Relaxed point defects in WSi2N4 (R3m)

Each is one defect in a periodic cell, named by the atoms that it adds and removes. Nearby atoms may have rearranged, and its site needn't be the most stable one. Unless it was free, the lattice is the bulk crystal's, which may come from another functional.

One N vacancy (N47Si24W12, charge -3), loosely relaxed in r2SCAN+rVV10:
83
Lattice="-8.6804 5.0116 0 0 10.0233 0 -1.4467 -0.8353 -9.9415" pbc="T T T"
W -1.449 0.85 -9.855
W -7.238 5.845 -9.93
W -1.446 5.845 -9.931
W -2.909 8.343 -9.854
W -4.342 10.861 -9.93
W -8.669 13.355 -9.855
N -2.926 1.727 -8.68
N -7.17 4.172 -8.682
N -4.341 4.177 -8.684
N -1.449 4.177 -8.681
N -2.928 6.625 -8.686
N -8.653 6.74 -8.682
N -5.791 6.68 -8.683
N -7.235 9.187 -8.685
N -4.407 9.187 -8.685
N -8.648 11.637 -8.682
N -5.788 11.693 -8.681
Si -1.447 9.183 -7.824
Si -2.885 1.634 -6.955
Si -7.271 4.188 -6.956
Si -8.691 6.646 -6.956
Si -2.868 6.711 -6.961
Si -4.304 9.2 -6.959
Si -8.707 11.722 -6.957
Si -4.341 4.179 -6.949
Si -1.447 4.175 -6.948
Si -5.786 6.684 -6.949
Si -7.235 9.188 -6.949
Si -5.789 11.696 -6.948
N -8.704 4.999 -6.573
N -1.447 7.551 -6.579
N -2.873 10.012 -6.567
N -1.448 2.507 -6.463
N -5.784 5.015 -6.45
N -2.893 5.012 -6.45
N -7.231 7.521 -6.451
N -4.341 7.519 -6.466
N -5.79 10.025 -6.451
N -7.234 12.53 -6.463
N -4.344 2.511 -6.449
N -8.681 10.021 -6.449
N -5.789 3.341 -3.464
N -2.892 3.339 -3.48
N -4.345 5.845 -3.48
N -1.447 5.85 -3.483
N -5.791 8.35 -3.479
N -8.682 8.351 -3.464
N -2.896 8.351 -3.461
N -7.235 10.861 -3.48
N -4.338 10.857 -3.482
N -1.438 0.832 -3.434
N -7.244 5.841 -3.438
N -8.679 13.374 -3.434
Si -4.34 2.504 -2.982
Si -1.448 2.502 -2.954
Si -5.791 5.011 -2.954
Si -2.895 5.012 -2.99
Si -7.237 7.514 -2.954
Si -4.342 7.516 -2.98
Si -1.447 7.521 -2.961
Si -8.682 10.025 -2.982
Si -5.788 10.022 -2.99
Si -2.89 10.022 -2.961
Si -7.238 12.531 -2.955
Si -8.684 5.01 -2.89
N -4.341 2.504 -1.259
N -2.894 5.011 -1.267
N -4.348 7.513 -1.258
N -8.683 10.024 -1.26
N -5.789 10.023 -1.267
N -1.468 2.506 -1.242
N -8.683 5.011 -1.161
N -5.779 5.026 -1.243
N -7.218 7.517 -1.243
N -1.439 7.499 -1.245
N -2.906 10.041 -1.244
N -7.244 12.511 -1.243
W -4.334 4.176 -0.002
W -1.452 4.179 -0.001
W -2.899 6.677 -0.004
W -7.233 9.193 -0.001
W -4.347 9.186 -0.004
W -5.787 11.688 -0.002

One N vacancy (N47Si24W12, charge -1, atomic moments summing to 1.6 μB), loosely relaxed in r2SCAN+rVV10:
83
Lattice="-8.6804 5.0116 0 0 10.0233 0 -1.4467 -0.8353 -9.9415" pbc="T T T"
W -1.447 0.847 -9.896
W -2.89 3.346 -9.94
W -7.243 5.842 -9.933
W -1.449 5.848 -9.933
W -2.908 8.343 -9.898
W -7.228 10.858 -9.94
W -4.345 10.859 -9.933
W -8.673 13.359 -9.897
N -2.908 1.704 -8.687
N -7.201 4.168 -8.686
N -4.34 4.175 -8.684
N -1.445 4.18 -8.68
N -8.671 6.716 -8.685
N -5.794 6.678 -8.683
N -2.919 6.653 -8.687
N -7.236 9.189 -8.684
N -4.378 9.181 -8.688
N -8.659 11.666 -8.687
N -5.785 11.695 -8.68
Si -1.447 9.188 -7.455
Si -2.887 1.656 -6.958
Si -7.251 4.177 -6.957
Si -8.689 6.668 -6.957
Si -2.886 6.695 -6.958
Si -4.326 9.189 -6.959
Si -8.69 11.708 -6.958
Si -4.341 4.177 -6.947
Si -1.447 4.178 -6.948
Si -5.789 6.681 -6.95
Si -7.234 9.188 -6.947
Si -5.786 11.694 -6.947
N -8.72 4.99 -6.577
N -1.448 7.562 -6.576
N -2.856 10.001 -6.577
N -4.337 2.504 -6.451
N -1.448 2.508 -6.46
N -5.791 5.011 -6.452
N -2.892 5.016 -6.451
N -7.237 7.515 -6.452
N -4.342 7.517 -6.461
N -8.681 10.028 -6.451
N -5.783 10.023 -6.451
N -7.233 12.528 -6.459
N -1.442 0.834 -3.451
N -5.788 3.341 -3.469
N -2.892 3.34 -3.475
N -7.242 5.843 -3.456
N -4.344 5.845 -3.476
N -1.447 5.85 -3.479
N -8.682 8.353 -3.469
N -5.791 8.351 -3.476
N -2.897 8.351 -3.468
N -7.234 10.862 -3.475
N -4.338 10.857 -3.479
N -8.68 13.371 -3.452
Si -4.34 2.506 -2.985
Si -1.447 2.504 -2.972
Si -5.791 5.011 -2.974
Si -2.895 5.012 -2.989
Si -7.236 7.515 -2.974
Si -4.343 7.516 -2.984
Si -1.448 7.521 -2.977
Si -8.681 10.025 -2.985
Si -5.788 10.023 -2.989
Si -2.892 10.022 -2.976
Si -7.236 12.531 -2.972
Si -8.683 5.01 -2.931
N -4.339 2.506 -1.255
N -2.893 5.01 -1.257
N -4.348 7.513 -1.253
N -8.68 10.027 -1.254
N -5.789 10.025 -1.257
N -1.456 2.503 -1.245
N -8.684 5.011 -1.195
N -5.789 5.017 -1.247
N -7.23 7.514 -1.248
N -1.443 7.511 -1.248
N -2.897 10.031 -1.247
N -7.241 12.523 -1.245
W -4.34 4.179 0
W -2.9 6.68 0
W -7.234 9.187 0
W -4.347 9.185 0

One Si vacancy (N48Si23W12, charge -4), loosely relaxed in r2SCAN+rVV10:
83
Lattice="-8.6804 5.0116 0 0 10.0233 0 -1.4467 -0.8353 -9.9415" pbc="T T T"
N -1.451 9.185 -8.786
N -2.892 1.659 -8.686
N -7.249 4.176 -8.682
N -4.342 4.177 -8.71
N -1.45 4.179 -8.7
N -8.688 6.669 -8.682
N -5.788 6.681 -8.701
N -2.89 6.691 -8.694
N -7.233 9.185 -8.71
N -4.329 9.186 -8.694
N -8.689 11.7 -8.686
N -5.786 11.689 -8.699
Si -4.341 4.177 -6.972
Si -1.447 4.169 -6.95
Si -5.78 6.686 -6.95
Si -7.233 9.186 -6.972
Si -2.894 1.594 -6.908
Si -7.301 4.213 -6.904
Si -8.682 6.604 -6.904
Si -2.826 6.722 -6.914
Si -4.271 9.226 -6.914
Si -8.745 11.731 -6.908
Si -5.792 11.696 -6.95
N -4.358 2.535 -6.489
N -1.448 2.508 -6.475
N -5.755 5.015 -6.488
N -2.907 4.984 -6.492
N -7.214 7.543 -6.489
N -4.339 7.518 -6.48
N -8.665 9.991 -6.489
N -5.817 10.024 -6.492
N -7.231 12.526 -6.475
N -8.521 5.102 -6.284
N -1.446 7.336 -6.296
N -3.049 10.113 -6.296
N -1.453 0.846 -3.498
N -5.788 3.343 -3.478
N -2.897 3.339 -3.481
N -4.338 5.845 -3.481
N -1.448 5.83 -3.473
N -7.216 5.856 -3.488
N -8.679 8.35 -3.478
N -2.901 8.348 -3.48
N -5.787 8.354 -3.481
N -7.237 10.855 -3.481
N -4.354 10.865 -3.473
N -8.674 13.353 -3.499
Si -8.68 5.011 -3.058
Si -4.344 2.505 -2.985
Si -1.448 2.5 -2.989
Si -5.787 5.014 -2.983
Si -2.894 5.008 -2.988
Si -7.232 7.515 -2.983
Si -4.339 7.518 -2.99
Si -1.446 7.515 -3.024
Si -8.682 10.02 -2.985
Si -5.79 10.024 -2.988
Si -2.895 10.024 -3.024
Si -7.239 12.53 -2.989
N -4.342 2.507 -1.265
N -1.448 2.505 -1.269
N -8.677 5.013 -1.326
N -5.789 5.011 -1.264
N -2.899 5.008 -1.268
N -7.234 7.515 -1.264
N -4.347 7.513 -1.269
N -1.446 7.513 -1.286
N -8.68 10.021 -1.265
N -5.792 10.02 -1.268
N -2.896 10.025 -1.286
N -7.233 12.527 -1.27
W -0.004 1.639 -0.009
W -4.347 4.174 0
W -1.446 4.17 -0.003
W -5.795 6.677 0.001
W -2.892 6.687 -0.009
W -0.002 6.692 -0.007
W -7.239 9.182 -0.001
W -4.335 9.185 -0.009
W -1.421 9.201 -0.025
W -5.791 11.697 -0.003
W -2.886 11.687 -0.007
W -7.263 14.21 -0.01

One Si vacancy (N48Si23W12, charge -3, atomic moments summing to 0.9 μB), loosely relaxed in r2SCAN+rVV10:
83
Lattice="-8.6804 5.0116 0 0 10.0233 0 -1.4467 -0.8353 -9.9415" pbc="T T T"
W -7.233 5.847 -9.938
N -1.455 9.183 -8.81
N -2.898 1.661 -8.693
N -7.241 4.18 -8.687
N -4.34 4.177 -8.715
N -1.448 4.167 -8.701
N -8.68 6.672 -8.687
N -5.779 6.686 -8.704
N -2.889 6.683 -8.699
N -7.233 9.186 -8.715
N -4.336 9.191 -8.699
N -8.69 11.693 -8.693
N -5.795 11.697 -8.701
Si -4.339 4.178 -6.969
Si -7.231 9.187 -6.969
Si -2.893 1.597 -6.904
Si -7.298 4.213 -6.899
Si -1.446 4.169 -6.947
Si -8.68 6.607 -6.899
Si -5.779 6.686 -6.949
Si -2.827 6.721 -6.909
Si -4.273 9.225 -6.909
Si -8.743 11.73 -6.904
Si -5.792 11.697 -6.947
N -4.357 2.533 -6.493
N -1.447 2.507 -6.478
N -5.754 5.014 -6.492
N -2.905 4.986 -6.494
N -7.214 7.543 -6.493
N -4.337 7.518 -6.483
N -8.664 9.994 -6.493
N -5.814 10.025 -6.494
N -7.232 12.528 -6.477
N -8.533 5.096 -6.299
N -1.445 7.351 -6.312
N -3.036 10.107 -6.312
N -1.453 0.845 -3.494
N -5.791 3.344 -3.475
N -2.898 3.338 -3.476
N -4.338 5.846 -3.476
N -1.447 5.83 -3.471
N -7.218 5.855 -3.485
N -8.679 8.347 -3.475
N -2.899 8.349 -3.478
N -5.786 8.354 -3.476
N -7.238 10.855 -3.476
N -4.354 10.866 -3.471
N -8.674 13.353 -3.494
Si -8.681 5.011 -3.056
Si -4.346 2.507 -2.988
Si -1.449 2.499 -2.991
Si -5.788 5.014 -2.987
Si -2.894 5.008 -2.99
Si -7.231 7.514 -2.987
Si -4.337 7.519 -2.991
Si -1.446 7.515 -3.027
Si -8.682 10.017 -2.988
Si -5.79 10.024 -2.99
Si -2.895 10.025 -3.027
Si -7.24 12.529 -2.991
N -4.351 2.512 -1.261
N -1.452 2.503 -1.263
N -8.681 5.011 -1.318
N -5.788 5.015 -1.26
N -2.897 5.007 -1.263
N -7.231 7.513 -1.26
N -4.34 7.517 -1.264
N -1.444 7.51 -1.281
N -8.68 10.01 -1.261
N -5.792 10.022 -1.263
N -2.898 10.029 -1.282
N -7.238 12.525 -1.263
W -0.001 1.648 -0.001
W -4.347 4.183 -0.001
W -1.453 4.167 -0.003
W -2.887 6.682 -0.011
W -0.004 6.674 -0.004
W -7.231 9.178 -0.001
W -4.336 9.193 -0.011
W -1.437 9.193 -0.017
W -5.797 11.692 -0.003
W -2.903 11.693 -0.004
W -7.253 14.21 -0.001

One W vacancy (N48Si24W11, charge -5, atomic moments summing to 0.8 μB), loosely relaxed in r2SCAN+rVV10:
83
Lattice="-8.6804 5.0116 0 0 10.0233 0 -1.4467 -0.8353 -9.9415" pbc="T T T"
N -2.894 1.659 -8.682
N -7.224 4.181 -8.686
N -4.334 4.162 -8.685
N -1.446 4.163 -8.683
N -2.895 6.609 -8.691
N -8.67 6.686 -8.686
N -5.774 6.688 -8.688
N -7.242 9.198 -8.685
N -4.402 9.221 -8.69
N -1.39 9.22 -8.692
N -8.689 11.697 -8.682
N -5.797 11.699 -8.683
Si -2.891 1.653 -6.976
Si -7.235 4.184 -6.971
Si -4.328 4.176 -6.971
Si -1.452 4.176 -6.969
Si -8.674 6.675 -6.971
Si -5.77 6.69 -6.98
Si -2.89 6.685 -7.035
Si -7.227 9.197 -6.971
Si -4.335 9.187 -7.035
Si -1.447 9.187 -7.036
Si -8.693 11.703 -6.976
Si -5.789 11.687 -6.968
N -4.339 2.501 -6.46
N -1.442 2.5 -6.459
N -5.777 5.014 -6.464
N -7.226 7.523 -6.464
N -4.335 7.519 -6.464
N -1.447 7.519 -6.465
N -8.682 10.025 -6.46
N -2.891 10.02 -6.465
N -7.236 12.534 -6.459
N -8.664 5.02 -6.433
N -2.89 4.996 -6.427
N -5.798 10.032 -6.426
N -1.445 0.831 -3.483
N -5.79 3.346 -3.488
N -2.893 3.333 -3.488
N -4.333 5.849 -3.484
N -1.444 5.831 -3.52
N -7.218 5.854 -3.515
N -8.677 8.345 -3.488
N -5.781 8.356 -3.484
N -2.889 8.354 -3.481
N -7.239 10.861 -3.488
N -4.351 10.867 -3.52
N -8.682 13.366 -3.483
Si -4.344 2.498 -2.983
Si -1.445 2.488 -2.974
Si -5.789 5.019 -2.979
Si -2.883 5.01 -2.985
Si -7.227 7.51 -2.979
Si -4.324 7.525 -2.974
Si -8.687 10.022 -2.982
Si -5.782 10.031 -2.985
Si -7.247 12.537 -2.974
Si -8.681 5.01 -2.914
Si -1.446 7.519 -2.917
Si -2.891 10.021 -2.917
N -4.35 2.511 -1.267
N -1.447 2.494 -1.267
N -8.622 5.044 -1.257
N -5.779 5.016 -1.263
N -2.888 4.996 -1.268
N -1.446 7.444 -1.259
N -7.224 7.52 -1.263
N -4.328 7.523 -1.263
N -8.679 10.009 -1.267
N -5.796 10.034 -1.268
N -2.955 10.059 -1.259
N -7.242 12.533 -1.267
W -0.009 1.631 -0.003
W -4.34 4.177 -0.005
W -1.444 4.156 -0.005
W -5.769 6.692 -0.004
W -2.861 6.7 -0.005
W -0.028 6.704 -0.004
W -7.231 9.186 -0.005
W -4.307 9.206 -0.005
W -5.802 11.704 -0.004
W -2.888 11.656 -0.004
W -7.272 14.21 -0.003

One interstitial N atom (N49Si24W12, charge +1), loosely relaxed in r2SCAN+rVV10:
85
Lattice="-8.6804 5.0116 0 0 10.0233 0 -1.4467 -0.8353 -9.9415" pbc="T T T"
W -5.777 8.339 -9.92
W -2.898 8.343 -9.925
W -4.342 10.855 -9.925
N -2.887 1.7 -8.716
N -7.251 4.164 -8.736
N -4.34 4.175 -8.728
N -1.431 4.171 -8.733
N -2.877 6.648 -8.73
N -8.677 6.672 -8.709
N -5.781 6.655 -8.7
N -7.227 9.181 -8.697
N -1.444 9.181 -8.706
N -8.682 11.687 -8.714
N -5.791 11.721 -8.717
N -4.329 9.161 -8.607
Si -2.847 1.741 -6.982
Si -7.279 4.135 -6.997
Si -1.389 4.146 -6.993
Si -4.333 4.156 -6.981
Si -5.842 6.539 -6.966
Si -2.819 6.561 -7.017
Si -8.659 6.669 -6.967
Si -7.193 9.19 -6.953
Si -1.457 9.196 -6.963
Si -8.686 11.677 -6.971
Si -5.81 11.763 -6.981
Si -4.31 9.407 -6.845
N -4.328 2.509 -6.492
N -1.391 2.515 -6.48
N -5.834 4.885 -6.506
N -2.838 4.912 -6.516
N -8.679 5.001 -6.487
N -7.205 7.497 -6.48
N -1.463 7.506 -6.491
N -8.66 10.013 -6.486
N -5.834 10.148 -6.487
N -2.803 10.152 -6.481
N -7.273 12.529 -6.483
N -4.322 6.998 -6.372
N -4.447 8.202 -5.68
N -1.456 0.837 -3.468
N -5.786 3.342 -3.486
N -2.902 3.343 -3.485
N -7.247 5.849 -3.478
N -4.349 5.856 -3.492
N -1.449 5.851 -3.489
N -8.696 8.351 -3.479
N -2.886 8.363 -3.451
N -7.236 10.862 -3.48
N -4.344 10.853 -3.466
N -8.681 13.367 -3.484
N -5.832 8.365 -3.403
Si -4.344 2.504 -3.001
Si -1.459 2.507 -2.999
Si -8.69 5.011 -2.997
Si -5.792 5.017 -3.014
Si -2.902 5.019 -3.017
Si -7.256 7.516 -2.985
Si -4.359 7.536 -3.037
Si -1.444 7.518 -3
Si -8.683 10.023 -3.012
Si -5.797 10.026 -2.981
Si -2.897 10.027 -2.976
Si -7.234 12.532 -3.012
N -4.333 2.495 -1.254
N -1.457 2.497 -1.253
N -8.699 5.006 -1.252
N -5.797 5.01 -1.27
N -2.896 5.011 -1.274
N -4.338 7.522 -1.263
N -1.448 7.522 -1.256
N -8.669 10.017 -1.268
N -7.225 12.525 -1.267
N -7.249 7.506 -1.243
N -5.771 10.022 -1.237
N -2.892 10.017 -1.221
W -0.006 1.667 -0.007
W -4.344 4.176 -0.03
W -1.445 4.174 -0.031
W -5.792 6.676 -0.022
W -2.896 6.681 -0.027
W -7.223 9.181 -0.013
W -8.669 11.687 -0.034
W -5.787 11.69 -0.008
W -7.245 14.19 -0.025

One interstitial N atom (N49Si24W12, charge -1), loosely relaxed in r2SCAN+rVV10:
85
Lattice="-8.6804 5.0116 0 0 10.0233 0 -1.4467 -0.8353 -9.9415" pbc="T T T"
W -1.451 0.831 -9.938
W -5.778 8.332 -9.938
W -2.898 8.351 -9.921
W -4.345 10.848 -9.908
W -7.23 10.855 -9.938
N -2.891 1.683 -8.687
N -7.237 4.169 -8.711
N -4.347 4.178 -8.707
N -1.444 4.165 -8.698
N -5.803 6.647 -8.727
N -2.885 6.647 -8.731
N -8.676 6.671 -8.694
N -7.236 9.173 -8.687
N -1.443 9.178 -8.684
N -8.68 11.687 -8.69
N -5.794 11.707 -8.687
N -4.338 9.167 -8.6
Si -2.883 1.667 -6.965
Si -7.257 4.131 -6.984
Si -4.341 4.146 -6.979
Si -1.422 4.131 -6.971
Si -5.863 6.573 -7.037
Si -2.822 6.574 -7.042
Si -8.682 6.653 -6.968
Si -7.221 9.172 -6.963
Si -1.455 9.173 -6.958
Si -8.677 11.665 -6.962
Si -5.795 11.689 -6.965
Si -4.336 9.176 -6.737
N -4.343 7.27 -6.626
N -4.339 2.489 -6.469
N -1.429 2.482 -6.462
N -5.814 4.942 -6.481
N -2.867 4.943 -6.48
N -8.678 4.984 -6.47
N -7.223 7.484 -6.478
N -1.457 7.483 -6.48
N -8.678 9.997 -6.467
N -5.828 10.054 -6.459
N -2.846 10.057 -6.462
N -7.248 12.508 -6.464
N -4.319 8.067 -5.393
Si -4.34 7.598 -3.697
N -4.341 5.844 -3.584
N -1.445 0.861 -3.459
N -5.779 3.357 -3.484
N -2.898 3.356 -3.482
N -7.237 5.87 -3.483
N -1.446 5.874 -3.487
N -8.698 8.368 -3.476
N -7.236 10.884 -3.472
N -4.338 10.861 -3.459
N -8.666 13.384 -3.476
N -5.865 8.408 -3.429
N -2.819 8.414 -3.415
Si -4.339 2.515 -2.988
Si -1.456 2.525 -2.98
Si -8.68 5.029 -2.988
Si -5.776 5.043 -3.014
Si -2.905 5.044 -3.016
Si -7.247 7.538 -2.971
Si -1.436 7.541 -2.968
Si -8.683 10.04 -3.001
Si -5.797 10.04 -2.958
Si -7.226 12.55 -2.993
Si -2.883 10.042 -2.943
N -4.336 2.496 -1.253
N -8.691 5.014 -1.254
N -5.784 5.011 -1.285
N -2.903 5.014 -1.288
N -7.256 7.514 -1.252
N -4.341 7.521 -1.281
N -1.431 7.518 -1.251
N -8.677 10.02 -1.267
N -7.223 12.529 -1.262
N -1.458 2.499 -1.247
N -5.782 10.032 -1.237
N -2.89 10.036 -1.218
W -4.341 4.174 -0.02
W -1.45 4.175 -0.015
W -5.777 6.687 -0.044
W -2.914 6.684 -0.046
W -7.232 9.181 -0.004
W -8.669 11.685 -0.018
W -7.239 14.197 -0.013

One interstitial N atom (N49Si24W12, charge -3), loosely relaxed in r2SCAN+rVV10:
85
Lattice="-8.6804 5.0116 0 0 10.0233 0 -1.4467 -0.8353 -9.9415" pbc="T T T"
W -2.894 3.374 -9.935
W -7.265 5.828 -9.935
W -7.205 10.84 -9.935
N -1.458 9.18 -8.787
N -2.893 1.673 -8.696
N -7.253 4.159 -8.697
N -4.351 4.193 -8.697
N -1.439 4.191 -8.694
N -8.703 6.674 -8.698
N -5.796 6.676 -8.691
N -2.889 6.697 -8.724
N -7.225 9.169 -8.697
N -4.324 9.183 -8.725
N -8.678 11.691 -8.696
N -5.771 11.691 -8.694
Si -2.885 1.657 -6.984
Si -7.253 4.175 -6.982
Si -4.342 4.182 -6.976
Si -1.442 4.179 -6.97
Si -8.691 6.665 -6.982
Si -5.786 6.681 -6.97
Si -2.879 6.701 -7.008
Si -7.229 9.183 -6.977
Si -4.315 9.19 -7.009
Si -8.687 11.706 -6.984
Si -5.781 11.695 -6.97
N -4.334 2.513 -6.48
N -1.447 2.507 -6.478
N -8.653 5.026 -6.453
N -5.791 5.008 -6.479
N -2.893 5.021 -6.495
N -7.237 7.515 -6.48
N -4.332 7.522 -6.496
N -1.445 7.485 -6.46
N -8.671 10.024 -6.48
N -5.778 10.017 -6.495
N -2.92 10.039 -6.46
N -7.232 12.527 -6.478
Si -1.449 9.185 -6.012
N -1.451 9.186 -4.336
N -5.717 3.296 -3.479
N -2.893 3.426 -3.482
N -7.273 5.823 -3.543
N -4.415 5.808 -3.481
N -1.448 5.89 -3.535
N -5.857 8.306 -3.481
N -8.684 8.434 -3.479
N -7.159 10.815 -3.482
N -4.302 10.834 -3.535
N -1.452 1.107 -3.338
N -3.124 8.219 -3.317
N -8.447 13.223 -3.339
Si -8.802 4.941 -3.222
Si -1.446 7.651 -3.203
Si -2.775 9.956 -3.205
Si -4.27 2.479 -3.014
Si -5.848 4.961 -3.01
Si -2.909 5.087 -3.013
Si -7.307 7.488 -3.01
Si -5.729 9.971 -3.013
Si -8.668 10.096 -3.014
Si -1.449 2.669 -2.919
Si -4.482 7.435 -2.92
Si -7.093 12.444 -2.92
N -8.696 5.003 -1.359
N -4.319 2.491 -1.275
N -5.811 4.999 -1.274
N -2.897 5.038 -1.275
N -7.256 7.501 -1.274
N -1.444 7.525 -1.325
N -8.682 10.048 -1.275
N -5.765 10.006 -1.275
N -2.884 10.02 -1.324
N -1.45 2.589 -1.213
N -4.416 7.473 -1.211
N -7.163 12.483 -1.213
W -1.423 9.199 -0.07
W -0.015 1.638 -0.028
W -2.882 1.666 -0.028
W -4.343 4.173 -0.02
W -2.896 6.697 -0.027
W -7.238 9.186 -0.022
W -4.328 9.176 -0.027
W -8.678 11.706 -0.029
W -7.271 14.2 -0.03

One interstitial Si atom (N48Si25W12, charge +4), loosely relaxed in r2SCAN+rVV10:
85
Lattice="-8.6804 5.0116 0 0 10.0233 0 -1.4467 -0.8353 -9.9415" pbc="T T T"
W -4.347 0.842 -9.931
W -5.786 3.339 -9.935
W -4.34 5.835 -9.917
W -2.907 8.342 -9.933
W -8.681 8.353 -9.935
W -5.797 8.359 -9.917
W -10.124 10.85 -9.93
N -1.432 9.195 -8.82
N -2.882 1.632 -8.674
N -7.262 4.187 -8.683
N -4.339 4.165 -8.674
N -1.452 4.167 -8.681
N -8.685 6.651 -8.682
N -5.791 6.679 -8.683
N -7.242 9.193 -8.673
N -8.706 11.722 -8.674
N -5.797 11.693 -8.681
N -2.865 6.697 -8.646
N -4.311 9.204 -8.647
Si -1.434 9.195 -7.217
Si -7.206 4.151 -6.952
Si -8.688 6.717 -6.951
Si -2.878 1.705 -6.941
Si -4.338 4.171 -6.932
Si -1.448 4.191 -6.943
Si -5.802 6.673 -6.941
Si -2.933 6.67 -6.92
Si -7.236 9.191 -6.931
Si -4.37 9.159 -6.921
Si -8.641 11.689 -6.941
Si -5.774 11.684 -6.942
N -4.328 2.491 -6.44
N -1.442 2.514 -6.428
N -8.771 4.959 -6.393
N -5.796 5.006 -6.443
N -2.891 5.018 -6.428
N -7.242 7.511 -6.443
N -4.353 7.509 -6.412
N -1.448 7.646 -6.362
N -8.687 10.04 -6.44
N -5.779 10.021 -6.428
N -2.784 9.957 -6.364
N -7.223 12.528 -6.428
Si -1.491 9.157 -4.885
N -1.455 0.703 -3.606
N -2.778 8.418 -3.589
N -8.798 13.422 -3.607
N -5.793 3.349 -3.516
N -2.905 3.334 -3.51
N -7.228 5.849 -3.5
N -1.445 5.845 -3.475
N -4.322 5.851 -3.509
N -8.675 8.342 -3.516
N -5.773 8.364 -3.509
N -7.244 10.85 -3.51
N -4.34 10.859 -3.475
Si -1.451 2.535 -3.053
Si -7.209 12.508 -3.052
Si -4.352 2.517 -2.992
Si -5.769 5.015 -3.011
Si -2.898 4.998 -2.988
Si -7.222 7.529 -3.011
Si -4.364 7.503 -3.027
Si -8.675 10.006 -2.991
Si -5.799 10.024 -2.989
Si -8.616 5.048 -2.915
Si -1.441 7.439 -2.871
Si -2.957 10.065 -2.872
N -4.347 2.507 -1.253
N -1.457 2.46 -1.31
N -8.702 4.998 -1.259
N -5.768 5.013 -1.274
N -7.223 7.531 -1.274
N -4.291 7.545 -1.286
N -8.682 10.016 -1.252
N -7.277 12.541 -1.31
N -2.894 5.008 -1.249
N -1.454 7.522 -1.211
N -5.79 10.023 -1.249
N -2.892 10.013 -1.211
W -7.214 4.169 -0.045
W -1.45 4.163 -0.003
W -8.676 6.702 -0.045
W -5.78 6.686 -0.017
W -5.797 11.695 -0.003

One interstitial Si atom (N48Si25W12, charge +3, atomic moments summing to 0.7 μB), loosely relaxed in r2SCAN+rVV10:
85
Lattice="-8.6804 5.0116 0 0 10.0233 0 -1.4467 -0.8353 -9.9415" pbc="T T T"
W -4.348 0.845 -9.93
W -4.346 5.836 -9.917
W -2.905 8.345 -9.908
W -5.799 8.353 -9.918
W -10.121 10.847 -9.929
N -1.432 9.195 -8.766
N -2.886 1.659 -8.692
N -7.236 4.181 -8.706
N -4.339 4.165 -8.683
N -1.448 4.167 -8.687
N -8.677 6.676 -8.706
N -5.796 6.676 -8.683
N -2.883 6.679 -8.663
N -7.242 9.194 -8.683
N -4.337 9.197 -8.664
N -8.686 11.705 -8.691
N -5.795 11.696 -8.687
Si -1.426 9.201 -7.124
Si -2.89 1.699 -6.963
Si -7.202 4.169 -6.978
Si -8.67 6.712 -6.978
Si -8.653 11.682 -6.963
Si -4.336 4.173 -6.941
Si -1.444 4.18 -6.948
Si -5.792 6.679 -6.942
Si -2.918 6.662 -6.943
Si -7.234 9.193 -6.941
Si -4.369 9.176 -6.944
Si -5.782 11.693 -6.948
N -4.334 2.5 -6.451
N -1.439 2.502 -6.452
N -8.683 5.009 -6.5
N -5.783 5.01 -6.453
N -7.233 7.521 -6.453
N -1.447 7.553 -6.457
N -8.682 10.031 -6.451
N -2.864 10.006 -6.46
N -7.232 12.537 -6.451
N -2.889 5.008 -6.44
N -4.34 7.517 -6.431
N -5.788 10.028 -6.441
Si -1.516 9.137 -4.78
N -1.459 0.737 -3.512
N -5.796 3.345 -3.514
N -2.902 3.333 -3.509
N -7.236 5.844 -3.491
N -1.448 5.845 -3.472
N -4.328 5.85 -3.511
N -8.68 8.341 -3.513
N -5.777 8.36 -3.511
N -2.799 8.404 -3.512
N -7.244 10.853 -3.509
N -4.341 10.856 -3.473
N -8.772 13.4 -3.513
Si -4.352 2.517 -2.997
Si -1.452 2.531 -3.028
Si -5.775 5.011 -3.012
Si -2.901 4.997 -2.994
Si -7.227 7.527 -3.012
Si -4.367 7.501 -3.015
Si -8.675 10.005 -2.997
Si -5.802 10.022 -2.994
Si -7.213 12.51 -3.028
Si -8.617 5.048 -2.878
Si -1.437 7.426 -2.836
Si -2.965 10.075 -2.839
N -4.343 2.504 -1.263
N -1.454 2.473 -1.295
N -5.775 5.009 -1.279
N -2.894 5.012 -1.259
N -7.229 7.527 -1.279
N -4.302 7.539 -1.284
N -8.682 10.021 -1.262
N -5.786 10.021 -1.26
N -7.265 12.538 -1.295
N -8.698 5 -1.224
N -1.455 7.522 -1.188
N -2.893 10.012 -1.189
W -7.215 4.171 -0.026
W -4.337 4.174 -0.006
W -1.448 4.167 -0.011
W -8.674 6.7 -0.026
W -5.78 6.685 -0.027
W -7.233 9.19 -0.006
W -5.795 11.696 -0.011
